Relaxed structures: R-3m B6O(01-12) on P42/nmc HfO2(100)

2 cells of B6O(01-12) on 3 of HfO2(100), with [01-1-1] along [001]; the film is strained by +0.4% and −0.5% in the plane and +0.1% along its normal. The learned potential PET-MAD placed the film on the substrate, for up to three pairs of terminations. DFT then relaxed up to 6 Å on each side of the interface, with the rest of the substrate held and the rest of the film rigid, and the same atoms of each slab alone.

The interface (120 B, 33 Hf and 86 O atoms), relaxed in r2SCAN+rVV10:
239
Lattice="0 5.1523 0 -10.6927 0 0 0 0 50.4" pbc="T T F"
O -8.911 0.911 6.593
O -5.347 0.911 6.593
O -1.782 0.911 6.593
O -8.912 3.343 6.658
O -5.348 3.343 6.658
O -1.783 3.343 6.658
Hf -7.129 2.046 6.933
Hf -3.565 2.046 6.933
Hf -0.001 2.046 6.933
Hf -8.91 4.676 8.198
Hf -5.346 4.676 8.198
Hf -1.782 4.676 8.198
O -10.692 0.693 8.445
O -7.127 0.693 8.445
O -3.563 0.693 8.445
O -7.129 3.313 8.492
O -3.565 3.313 8.492
O -0.001 3.313 8.492
O -8.912 4.135 10.258
O -5.348 4.135 10.258
O -1.784 4.135 10.258
O -8.91 1.568 10.414
O -5.346 1.568 10.414
O -1.782 1.568 10.414
Hf -10.691 2.522 10.424
Hf -7.126 2.522 10.424
Hf -3.562 2.522 10.424
Hf -8.911 0 12.097
Hf -5.346 0 12.097
Hf -1.782 0 12.097
O -7.128 1.038 12.097
O -3.564 1.038 12.097
O 0 1.038 12.097
O -7.128 3.615 12.097
O -3.564 3.615 12.097
O 0 3.615 12.097
O -8.911 1.538 13.88
O -5.346 1.538 13.88
O -1.782 1.538 13.88
Hf -7.128 2.576 13.88
Hf -3.564 2.576 13.88
Hf 0 2.576 13.88
O -8.911 4.114 13.88
O -5.346 4.114 13.88
O -1.782 4.114 13.88
Hf -8.911 0 15.662
Hf -5.346 0 15.662
Hf -1.782 0 15.662
O -7.128 1.038 15.662
O -3.564 1.038 15.662
O 0 1.038 15.662
O -7.128 3.615 15.662
O -3.564 3.615 15.662
O 0 3.615 15.662
O -8.911 1.538 17.444
O -5.346 1.538 17.444
O -1.782 1.538 17.444
Hf -7.128 2.576 17.444
Hf -3.564 2.576 17.444
Hf 0 2.576 17.444
O -8.911 4.114 17.444
O -5.346 4.114 17.444
O -1.782 4.114 17.444
Hf -8.911 0 19.226
Hf -5.346 0 19.226
Hf -1.782 0 19.226
O -7.128 1.038 19.226
O -3.564 1.038 19.226
O 0 1.038 19.226
O -7.128 3.615 19.226
O -3.564 3.615 19.226
O 0 3.615 19.226
O -1.804 1.726 20.614
O -8.925 1.549 21.004
Hf -7.081 2.565 21.01
Hf -3.533 2.598 21.027
Hf -0.049 2.581 21.01
O -8.998 4.098 21.038
O -5.327 4.056 20.951
O -5.278 1.461 21.112
O -1.716 4.178 21.206
O -0.213 1.023 22.471
O -7.192 1.04 22.644
Hf -9.084 0.161 22.699
O -7.019 3.708 22.742
O -3.133 1.26 22.826
Hf -5.412 5.069 22.771
O -3.678 3.741 22.855
Hf -1.754 5.007 23.099
O -10.6 3.749 23.296
O -5.25 1.535 23.986
O -8.999 1.595 24.179
Hf -7.107 2.358 24.384
Hf -3.621 2.465 24.536
O -1.488 1.651 24.843
O -5.419 3.852 25.018
O -2.632 4.242 25.007
Hf -10.316 2.796 25.124
O -8.387 3.849 25.254
B -6.802 0.883 26.087
B -1.346 0.981 26.144
B -5.916 4.533 26.233
B -7.7 4.556 26.333
B -2.153 4.617 26.311
B -0.416 4.64 26.395
O -4.025 1.522 26.515
O -9.427 1.664 26.801
B -5.317 0.917 27.014
B -8.181 0.954 27.136
B -2.81 0.963 27.123
B -10.634 0.986 27.205
B -6.754 3.584 27.531
B -6.73 1.877 27.557
B -1.393 1.938 27.632
B -1.36 3.637 27.551
B -8.159 4.58 28.044
B -5.321 4.556 27.962
B -2.808 4.582 28.005
B -10.667 4.621 28.072
O -4.057 3.918 28.442
O -9.418 3.969 28.519
B -7.601 0.962 28.82
B -5.818 0.957 28.774
B -2.301 0.976 28.823
B -0.529 0.995 28.862
B -6.721 4.592 29.035
B -1.404 4.613 29.075
B -9.406 3.233 29.799
B -4.061 3.23 29.778
B -8.509 1.71 30.039
B -4.946 1.705 30.024
B -3.18 1.714 30.046
B -10.295 1.72 30.052
O -6.729 3.887 30.358
O -1.392 3.891 30.372
B -8.002 3.261 30.827
B -5.466 3.258 30.824
B -2.656 3.261 30.827
B -0.12 3.258 30.824
B -9.405 0.777 31.263
B -4.059 0.777 31.263
B -9.412 4.236 31.294
B -4.065 4.236 31.294
B -8.001 1.757 31.738
B -5.465 1.752 31.731
B -2.655 1.757 31.738
B -0.118 1.752 31.731
O -6.731 1.118 32.184
O -1.385 1.118 32.184
B -10.299 3.3 32.524
B -8.526 3.302 32.523
B -4.953 3.3 32.524
B -3.18 3.302 32.523
B -9.411 1.78 32.776
B -4.065 1.78 32.776
B -6.73 0.406 33.494
B -1.384 0.406 33.494
B -7.619 4.041 33.744
B -5.843 4.041 33.747
B -2.273 4.041 33.744
B -0.497 4.041 33.747
O -9.408 1.07 34.085
O -4.062 1.07 34.085
B -10.675 0.436 34.537
B -8.139 0.433 34.535
B -5.329 0.436 34.537
B -2.793 0.433 34.535
B -6.739 1.411 35.004
B -1.392 1.411 35.004
B -6.732 3.104 34.973
B -1.386 3.104 34.973
B -10.675 4.084 35.449
B -8.138 4.079 35.441
B -5.328 4.084 35.449
B -2.792 4.079 35.441
O -9.404 3.445 35.895
O -4.058 3.445 35.895
B -7.626 0.475 36.234
B -5.853 0.477 36.234
B -2.28 0.475 36.234
B -0.506 0.477 36.234
B -6.738 4.107 36.487
B -1.392 4.107 36.487
B -9.403 2.733 37.204
B -4.057 2.733 37.204
B -10.293 1.216 37.454
B -8.516 1.216 37.458
B -4.946 1.216 37.454
B -3.17 1.216 37.458
O -6.735 3.398 37.795
O -1.389 3.398 37.795
B -8.002 2.763 38.248
B -5.466 2.76 38.245
B -2.656 2.763 38.248
B -0.12 2.76 38.245
B -9.405 0.279 38.684
B -4.059 0.279 38.684
B -9.412 3.738 38.715
B -4.065 3.738 38.715
B -8.001 1.259 39.159
B -5.465 1.254 39.151
B -2.655 1.259 39.159
B -0.118 1.254 39.151
O -6.734 0.615 39.597
O -1.387 0.615 39.597
B -10.301 2.805 39.944
B -8.517 2.808 39.945
B -4.954 2.805 39.944
B -3.17 2.808 39.945
B -9.409 1.285 40.179
B -4.062 1.285 40.179
B -6.735 5.058 40.91
B -1.389 5.058 40.91
B -7.61 3.544 41.158
B -5.86 3.542 41.157
B -2.264 3.544 41.158
B -0.514 3.542 41.157
O -9.409 0.56 41.471
O -4.062 0.56 41.471
B -10.653 5.084 41.924
B -8.163 5.083 41.922
B -5.307 5.084 41.924
B -2.816 5.083 41.922
B -6.734 0.928 42.427
B -1.387 0.928 42.427
B -6.735 2.579 42.397
B -1.389 2.579 42.397
B -10.603 3.504 42.863
B -8.215 3.503 42.856
B -5.257 3.504 42.863
B -2.868 3.503 42.856
O -9.408 2.875 43.216
O -4.062 2.875 43.216
B -7.543 5.012 43.524
B -5.927 5.011 43.524
B -2.196 5.012 43.524
B -0.58 5.011 43.524
B -6.736 3.634 43.785
B -1.389 3.634 43.785

The strained slab of R-3m B6O(01-12) alone (120 B and 20 O atoms), relaxed in r2SCAN+rVV10:
140
Lattice="0 5.1523 0 -10.6927 0 0 0 0 30.72" pbc="T T F"
B -6.717 0.865 6.575
B -1.37 0.865 6.575
B -7.514 4.662 6.822
B -5.919 4.662 6.821
B -2.168 4.662 6.821
B -0.572 4.662 6.821
O -9.39 1.611 7.093
O -4.043 1.611 7.092
B -10.583 1.006 7.476
B -8.197 1.006 7.477
B -5.236 1.006 7.476
B -2.85 1.006 7.477
B -6.717 3.594 7.935
B -1.37 3.594 7.934
B -6.717 1.935 7.962
B -1.37 1.935 7.962
B -10.632 4.582 8.414
B -8.147 4.582 8.414
B -5.286 4.582 8.414
B -2.801 4.582 8.414
O -9.39 3.947 8.868
O -4.043 3.947 8.868
B -7.594 0.973 9.181
B -5.838 0.973 9.18
B -2.248 0.973 9.181
B -0.492 0.973 9.18
B -6.717 4.604 9.437
B -1.37 4.604 9.437
B -9.39 3.226 10.163
B -4.043 3.226 10.163
B -10.277 1.707 10.405
B -8.5 1.708 10.408
B -4.931 1.707 10.405
B -3.153 1.708 10.408
O -6.717 3.886 10.743
O -1.371 3.886 10.743
B -7.985 3.254 11.198
B -5.449 3.251 11.195
B -2.639 3.254 11.198
B -0.103 3.251 11.195
B -9.388 0.769 11.633
B -4.042 0.769 11.633
B -9.395 4.228 11.664
B -4.048 4.228 11.664
B -7.984 1.749 12.109
B -5.448 1.744 12.101
B -2.638 1.749 12.109
B -0.102 1.744 12.101
O -6.714 1.11 12.555
O -1.368 1.11 12.555
B -10.282 3.292 12.894
B -8.509 3.295 12.894
B -4.936 3.292 12.894
B -3.163 3.295 12.894
B -9.394 1.772 13.147
B -4.048 1.772 13.147
B -6.713 0.399 13.865
B -1.367 0.399 13.865
B -7.602 4.033 14.114
B -5.826 4.033 14.118
B -2.256 4.033 14.114
B -0.48 4.033 14.118
O -9.392 1.063 14.456
O -4.045 1.063 14.456
B -10.658 0.428 14.908
B -8.122 0.425 14.905
B -5.312 0.428 14.908
B -2.776 0.425 14.905
B -6.715 3.096 15.344
B -1.369 3.096 15.344
B -6.722 1.403 15.375
B -1.375 1.403 15.375
B -10.658 4.076 15.819
B -8.121 4.071 15.812
B -5.311 4.076 15.819
B -2.775 4.071 15.812
O -9.387 3.437 16.266
O -4.041 3.437 16.266
B -7.609 0.467 16.605
B -5.836 0.469 16.604
B -2.263 0.467 16.605
B -0.49 0.469 16.604
B -6.721 4.099 16.858
B -1.375 4.099 16.858
B -9.386 2.726 17.575
B -4.04 2.726 17.575
B -10.276 1.208 17.825
B -8.499 1.208 17.828
B -4.929 1.208 17.825
B -3.153 1.208 17.828
O -6.718 3.39 18.166
O -1.372 3.39 18.166
B -7.985 2.756 18.619
B -5.449 2.753 18.616
B -2.639 2.756 18.619
B -0.103 2.753 18.616
B -9.388 0.271 19.054
B -4.042 0.271 19.054
B -9.395 3.73 19.085
B -4.048 3.73 19.085
B -5.448 1.246 19.522
B -0.102 1.246 19.522
B -7.984 1.251 19.53
B -2.638 1.251 19.53
O -6.717 0.608 19.968
O -1.371 0.608 19.968
B -10.284 2.797 20.315
B -8.5 2.8 20.316
B -4.937 2.797 20.315
B -3.153 2.8 20.316
B -9.392 1.277 20.55
B -4.045 1.277 20.55
B -6.718 5.051 21.28
B -1.372 5.051 21.28
B -7.593 3.537 21.529
B -5.843 3.534 21.528
B -2.247 3.537 21.529
B -0.497 3.534 21.528
O -9.392 0.552 21.841
O -4.046 0.552 21.841
B -10.636 5.076 22.294
B -8.146 5.075 22.293
B -5.29 5.076 22.294
B -2.8 5.075 22.293
B -6.717 0.92 22.798
B -1.371 0.92 22.798
B -6.718 2.571 22.767
B -1.372 2.571 22.767
B -10.586 3.496 23.233
B -8.198 3.495 23.227
B -5.24 3.496 23.233
B -2.851 3.495 23.227
O -9.391 2.868 23.587
O -4.045 2.868 23.587
B -7.526 5.004 23.895
B -5.91 5.003 23.895
B -2.18 5.004 23.895
B -0.563 5.003 23.895
B -6.719 3.626 24.156
B -1.372 3.626 24.156
